Relaxed point defects in Mg3ZnS4 (P-43m)

Each is one defect in a periodic cell, named by the atoms that it adds and removes. Nearby atoms may have rearranged, and its site needn't be the most stable one. Unless it was free, the lattice is the bulk crystal's, which may come from another functional.

Li in place of one Mg atom (LiMg35S48Zn12, charge -1), relaxed in r2SCAN:
96
Lattice="5.5942 11.1885 5.5942 5.5942 5.5942 -11.1885 -5.5942 11.1885 -5.5942" pbc="T T T"
S 1.347 18.152 -15.413
Mg 2.8 11.192 -13.977
Mg 0.001 13.997 -13.985
Mg 2.756 16.809 -14.005
S 4.219 18.147 -12.55
S 1.362 15.417 -12.547
Mg 2.838 8.415 -11.158
Zn 0.01 11.188 -11.182
Zn 5.562 11.162 -11.159
Mg -2.79 13.992 -11.19
Mg 2.791 13.985 -11.192
Zn -0.034 16.812 -11.214
Zn 5.583 16.786 -11.196
Mg 2.758 19.603 -11.214
Zn 5.586 22.379 -11.19
S 4.245 9.824 -9.816
S 1.37 12.551 -9.815
S -1.364 15.412 -9.813
S 4.229 15.418 -9.822
S 1.366 18.145 -9.819
S 6.957 18.145 -9.823
S 4.23 21.009 -9.824
Mg 2.838 5.619 -8.369
Mg 0.02 8.393 -8.388
Li 5.592 8.392 -8.39
Mg -2.793 11.192 -8.383
Mg 2.834 11.162 -8.406
Mg 8.351 11.162 -8.373
Mg -0.001 13.98 -8.389
Mg 5.593 13.977 -8.389
Mg 2.793 16.786 -8.395
Mg 5.596 19.585 -8.389
Mg 2.8 22.381 -8.399
S 4.245 6.965 -6.963
S 1.368 9.829 -6.952
S 6.944 9.822 -6.962
S -1.369 12.563 -6.953
S 1.364 15.42 -6.957
S 6.958 15.419 -6.959
S 4.234 18.146 -6.957
S 1.367 21.016 -6.958
S 6.962 21.009 -6.956
S 4.234 23.738 -6.958
S 4.227 12.562 -6.95
Zn 0.009 5.6 -5.59
Mg -2.797 8.398 -5.589
Mg 2.835 8.374 -5.623
Zn -5.559 11.216 -5.569
Zn -0.006 11.186 -5.599
Zn 5.625 11.161 -5.623
Mg -2.839 13.968 -5.565
Mg 2.795 13.984 -5.593
Mg 8.396 13.987 -5.588
Zn -0.009 16.78 -5.595
Zn 5.606 16.788 -5.584
Mg 2.801 19.583 -5.594
S 1.368 6.972 -4.23
S -1.367 9.83 -4.225
S 4.225 9.834 -4.224
S 1.353 12.562 -4.224
S 6.96 12.561 -4.224
S -1.372 15.425 -4.235
S 4.227 15.423 -4.225
S 9.827 15.417 -4.234
S 6.969 18.147 -4.228
S 1.363 18.152 -4.233
S 4.232 21.01 -4.224
Mg 0.003 2.799 -2.785
Mg 2.793 5.594 -2.801
Mg -0.005 8.395 -2.8
Mg 5.595 8.396 -2.811
Mg 2.796 11.194 -2.803
Mg -0.022 13.991 -2.795
Mg 5.604 13.992 -2.797
Mg 2.796 16.79 -2.795
Mg -0.005 19.578 -2.793
S 1.365 4.238 -1.369
S -1.365 6.969 -1.368
S 4.232 6.966 -1.371
S 1.364 9.83 -1.368
S 4.229 12.562 -1.365
S 1.365 15.419 -1.366
S 6.96 15.422 -1.364
S -1.371 18.145 -1.371
S 4.232 18.152 -1.363
S 1.369 21.003 -1.376
Mg 2.791 8.389 -0.002
Zn 5.594 11.192 -0.001
Mg 2.795 13.988 0.005
S 1.365 6.968 1.36
S 4.229 9.825 1.36
S 6.962 12.555 1.363
S 4.232 15.42 1.365
S 1.365 18.144 1.365
Mg 2.802 11.192 2.803
S 4.23 12.551 4.226

Li in place of one Mg atom (LiMg35S48Zn12, charge +1), relaxed in r2SCAN:
96
Lattice="5.5942 11.1885 5.5942 5.5942 5.5942 -11.1885 -5.5942 11.1885 -5.5942" pbc="T T T"
S 1.755 18.863 -14.725
Mg 2.819 11.216 -13.961
Mg 0.054 14.001 -13.954
Mg 2.942 16.851 -13.799
S 1.744 20.361 -13.228
S 4.219 23.723 -12.558
S 4.231 12.603 -12.544
S 1.393 15.47 -12.542
Mg 2.771 8.462 -11.159
Zn 0.025 11.234 -11.175
Zn 5.561 11.21 -11.17
Mg -2.769 14.015 -11.161
Mg 2.808 14.019 -11.165
Zn -0.02 16.817 -11.188
Mg 2.949 19.445 -11.229
S 4.182 9.899 -9.855
S 1.409 18.176 -9.858
S 4.211 21.032 -9.874
S 1.355 12.61 -9.805
S -1.351 15.446 -9.791
S 4.293 15.416 -9.81
S 6.968 23.755 -9.812
Mg 0.029 8.428 -8.364
Li 5.185 8.414 -8.394
Mg -2.771 11.238 -8.366
Mg 2.775 11.201 -8.414
Mg -0.007 14.015 -8.357
Mg 5.669 14.004 -8.391
Mg 2.866 16.825 -8.429
Mg 0.086 19.601 -8.389
Mg 5.604 19.622 -8.411
Mg 2.835 22.375 -8.367
Mg 2.784 5.64 -8.34
S 4.236 12.593 -6.978
S 1.439 15.461 -7.023
S 4.27 18.182 -6.964
S 6.944 21.052 -6.971
S 4.244 23.776 -6.957
S 4.195 6.946 -6.906
S 1.371 9.868 -6.928
S -1.386 12.598 -6.88
S 6.994 15.45 -6.944
S 9.839 18.199 -6.933
S 1.399 21.044 -6.936
Zn 10.841 16.459 -5.896
Zn 0.176 16.893 -5.671
Zn 0.025 5.624 -5.55
Mg 2.78 8.381 -5.601
Zn 0.028 11.231 -5.56
Mg 8.37 13.965 -5.61
Mg 2.807 14.063 -5.602
Zn 5.617 16.824 -5.585
Mg 2.884 19.647 -5.588
Mg -2.761 8.403 -5.534
Mg -2.646 14.198 -5.54
Zn 5.232 11.534 -5.254
S -1.084 15.523 -4.285
S 1.36 6.999 -4.185
S 4.232 9.814 -4.2
S -1.381 9.906 -4.193
S 1.449 12.569 -4.231
S 6.964 12.56 -4.199
S 4.271 15.439 -4.221
S 9.794 15.394 -4.195
S 1.481 18.211 -4.225
S 6.969 18.175 -4.214
S 4.272 21.073 -4.189
Mg -2.646 16.765 -2.956
Mg 0.067 2.838 -2.774
Mg 2.817 5.635 -2.78
Mg -0.004 8.436 -2.774
Mg 0.123 14.02 -2.786
Mg 2.868 16.824 -2.776
Mg 0.036 19.544 -2.811
Mg 2.798 11.191 -2.735
Mg 5.607 14.034 -2.74
S 4.304 6.992 -1.382
S 1.397 4.272 -1.319
S 1.432 9.781 -1.327
S -1.093 12.518 -1.292
S 4.258 12.56 -1.344
S 6.968 15.438 -1.325
S 1.442 15.465 -1.336
S 4.269 18.192 -1.323
S 1.382 21.014 -1.34
Mg 2.869 8.37 0.023
Zn 5.622 11.203 0.03
Mg 2.855 14.017 0.029
Zn 0.036 16.796 -0.001
Zn 0.154 11.136 0.088
S 1.406 6.948 1.374
S 4.269 9.831 1.401
S 1.432 12.598 1.407
S 6.982 12.572 1.385
S 4.267 15.444 1.41
Mg 2.825 11.215 2.8
